Relaxed structures from a DFT study of gaseous Nb(NtBu)Cl2; name: (tert-butylimido)dichloroniobium

They can include metastable forms and fragments. An ion may have rearranged or come apart. Learned potentials proposed many of the starting structures.

The neutral form of Nb(NtBu)Cl2 (4 C, 2 Cl, 9 H, 1 N and 1 Nb atoms, doublet), relaxed in ωB97X-D3(BJ):
17
pbc="F F F"
Nb 0.479 -2.715 0.599
C 1.237 1.096 0.14
C -0.076 0.334 -0.079
C -1.17 0.855 0.862
C -0.521 0.432 -1.543
N 0.166 -1.063 0.229
H 1.099 2.165 -0.085
H 1.57 1 1.185
H 2.027 0.7 -0.516
H -2.102 0.286 0.722
H -1.376 1.918 0.66
H -0.856 0.752 1.912
H 0.256 0.029 -2.21
H -1.448 -0.141 -1.704
H -0.71 1.482 -1.817
Cl 1.61 -3.824 -1.09
Cl -0.186 -3.308 2.736

The cation of Nb(NtBu)Cl2 (4 C, 2 Cl, 9 H, 1 N and 1 Nb atoms, charge +1, singlet), relaxed in ωB97X-D3(BJ):
17
pbc="F F F"
Nb 0.363 -2.743 -0.627
C 1.275 0.865 0.201
C -0.125 0.319 -0.097
C -1.03 0.355 1.139
C -0.769 1.024 -1.297
N 0.038 -1.093 -0.468
H 1.195 1.925 0.482
H 1.742 0.322 1.036
H 1.926 0.791 -0.683
H -2.019 -0.075 0.92
H -1.171 1.401 1.45
H -0.577 -0.195 1.977
H -0.127 0.958 -2.188
H -1.756 0.596 -1.527
H -0.906 2.087 -1.053
Cl 2.581 -2.875 -0.409
Cl -0.64 -3.662 1.143

The anion of Nb(NtBu)Cl2 (4 C, 2 Cl, 9 H, 1 N and 1 Nb atoms, charge -1, triplet), relaxed in ωB97X-D3(BJ):
17
pbc="F F F"
Nb 0.497 -2.724 0.611
C 1.238 1.16 0.074
C -0.065 0.357 -0.083
C -1.13 0.907 0.883
C -0.571 0.475 -1.532
N 0.19 -1.021 0.22
H 1.085 2.231 -0.149
H 1.615 1.062 1.105
H 2.008 0.761 -0.606
H -2.059 0.323 0.786
H -1.353 1.97 0.682
H -0.778 0.807 1.922
H 0.182 0.07 -2.225
H -1.494 -0.113 -1.654
H -0.78 1.526 -1.805
Cl 1.887 -4.089 -0.843
Cl -0.471 -3.702 2.614
